Relaxed structures from a DFT study of P on N's site next to a vacancy of N in GaN (P63mc)

They can include metastable forms, forms that only their symmetry keeps from distorting, and reference structures, such as a clean host or a free molecule. Many lattices were held, and may come from another functional. Learned potentials proposed many of the starting structures, and made any amorphous part.

A supercell with the defect (78 Ga, 76 N and 1 P atoms, net moment 1 μB), relaxed in HSE06:
155
Lattice="11.1438 -2.7574 5.1846 -1.592 -8.2721 10.3692 6.3679 -5.5148 -10.3692" pbc="T T T"
N 7.955 -6.421 -8.425
Ga 6.374 -7.333 -7.769
N 4.759 -4.603 -5.851
N 6.403 -7.317 -5.802
N 9.516 -7.325 -5.799
N 12.71 -7.343 -5.804
Ga 6.387 -9.166 -5.183
Ga 9.541 -9.176 -5.176
Ga 4.802 -6.426 -5.169
Ga 11.113 -6.424 -5.165
Ga 7.961 -6.32 -5.161
N 6.322 -3.642 -3.341
N 6.373 -9.224 -3.236
N 9.555 -9.23 -3.23
N 12.735 -9.19 -3.227
N 15.917 -9.195 -3.235
N 4.87 -6.451 -3.207
N 11.048 -6.45 -3.202
N 3.189 -3.689 -3.236
Ga 7.958 -4.687 -3.072
Ga 4.774 -10.12 -2.596
Ga 7.963 -10.134 -2.592
Ga 11.157 -10.126 -2.59
Ga 14.33 -10.107 -2.584
Ga 12.69 -7.355 -2.585
Ga 15.889 -7.359 -2.614
Ga 4.798 -4.595 -2.601
Ga 6.478 -7.412 -2.541
Ga 9.445 -7.416 -2.538
P 7.962 -4.666 -0.807
N 6.356 -12.868 -0.641
N 4.753 -10.137 -0.648
N 7.963 -10.126 -0.638
N 11.178 -10.143 -0.638
N 14.351 -10.105 -0.626
N 3.186 -7.353 -0.638
N 6.327 -7.437 -0.596
N 9.594 -7.442 -0.592
N 12.732 -7.357 -0.635
N 4.698 -4.593 -0.641
N 11.223 -4.596 -0.643
N 3.172 -1.836 -0.64
Ga 4.75 -11.965 -0.013
Ga 7.958 -11.956 -0.014
Ga 11.162 -11.972 -0.005
Ga 14.336 -11.945 0
Ga 6.342 -9.258 0.007
Ga 9.588 -9.263 0.016
Ga 12.752 -9.193 0.004
Ga 4.774 -6.432 0.008
Ga 11.146 -6.436 0.009
Ga 14.326 -6.438 -0.006
Ga 3.133 -3.672 0.006
Ga 6.201 -3.592 0.049
Ga 1.584 -0.917 -0.006
Ga 7.962 -6.68 0.11
N 11.154 -11.955 1.947
N 4.744 -11.943 1.932
N 7.97 -11.94 1.933
N 3.172 -9.185 1.942
N 9.537 -14.707 1.954
N 14.336 -11.947 1.955
N 6.365 -9.201 1.952
N 9.577 -9.206 1.963
N 12.768 -9.199 1.96
N 7.961 -6.484 2.028
N 1.589 -6.43 1.955
N 4.773 -6.429 1.966
N 11.148 -6.439 1.963
N 3.171 -3.664 1.966
N 6.34 -3.662 1.988
N 9.575 -3.672 1.982
Ga 6.359 -12.841 2.533
Ga 9.558 -12.869 2.575
Ga 12.742 -12.87 2.588
Ga 4.762 -10.102 2.571
Ga 7.969 -10.101 2.577
Ga 11.17 -10.122 2.597
Ga 14.373 -10.111 2.598
Ga 3.177 -7.35 2.591
Ga 6.345 -7.371 2.623
Ga 9.575 -7.373 2.625
Ga 12.745 -7.358 2.595
Ga 1.583 -4.592 2.598
Ga 4.756 -4.594 2.615
Ga 7.957 -4.602 2.565
Ga 11.159 -4.605 2.608
Ga 3.166 -1.824 2.605
Ga 6.354 -1.824 2.614
N 9.566 -12.872 4.52
N 12.735 -12.869 4.541
N 6.368 -12.774 4.458
N 1.623 -10.114 4.541
N 4.774 -10.068 4.512
N 7.974 -10.064 4.517
N 11.148 -10.114 4.55
N 12.707 -7.354 4.549
N 3.183 -7.342 4.544
N 1.595 -4.587 4.549
N 7.949 -4.595 4.532
N 14.304 -15.632 4.55
N 6.356 -7.347 4.566
N 9.555 -7.346 4.57
N 4.764 -4.584 4.562
N 11.138 -4.596 4.554
Ga 4.735 -11.903 5.093
Ga 7.997 -11.9 5.097
Ga 12.716 -14.704 5.188
Ga 11.146 -11.951 5.184
Ga 14.322 -11.949 5.177
Ga 3.194 -9.177 5.183
Ga 6.371 -9.187 5.182
Ga 9.563 -9.182 5.191
Ga 12.738 -9.192 5.184
Ga 1.598 -6.425 5.185
Ga 4.768 -6.427 5.194
Ga 7.954 -6.429 5.183
Ga 11.135 -6.428 5.202
Ga 6.362 -3.673 5.184
Ga 9.54 -3.685 5.179
N 8.007 -11.913 7.029
N 12.695 -14.707 7.137
N 11.138 -11.956 7.135
N 3.187 -9.191 7.134
N 6.372 -9.2 7.137
N 9.557 -9.183 7.142
N 1.592 -6.451 7.137
N 4.782 -6.447 7.144
N 7.959 -6.429 7.14
N 11.144 -6.417 7.153
Ga 9.53 -12.867 7.769
Ga 12.73 -12.867 7.773
Ga 1.603 -10.12 7.772
Ga 4.781 -10.12 7.765
Ga 7.964 -10.119 7.767
Ga 11.141 -10.114 7.774
Ga -0.001 -7.363 7.773
Ga 3.186 -7.361 7.774
Ga 6.376 -7.363 7.777
Ga 9.553 -7.344 7.777
N 4.741 -10.062 9.726
N 8.004 -10.059 9.725
N 11.159 -10.105 9.73
N 6.386 -7.365 9.73
N 3.183 -7.341 9.727
N 9.574 -7.32 9.729
Ga 8.131 -11.863 10.414
Ga 11.196 -11.946 10.368
Ga 3.157 -9.164 10.367
Ga 6.373 -9.205 10.367
Ga 9.582 -9.15 10.365
N 11.154 -11.956 12.323
N 6.363 -9.199 12.326
N 9.551 -9.199 12.322
Ga 7.956 -10.107 12.972
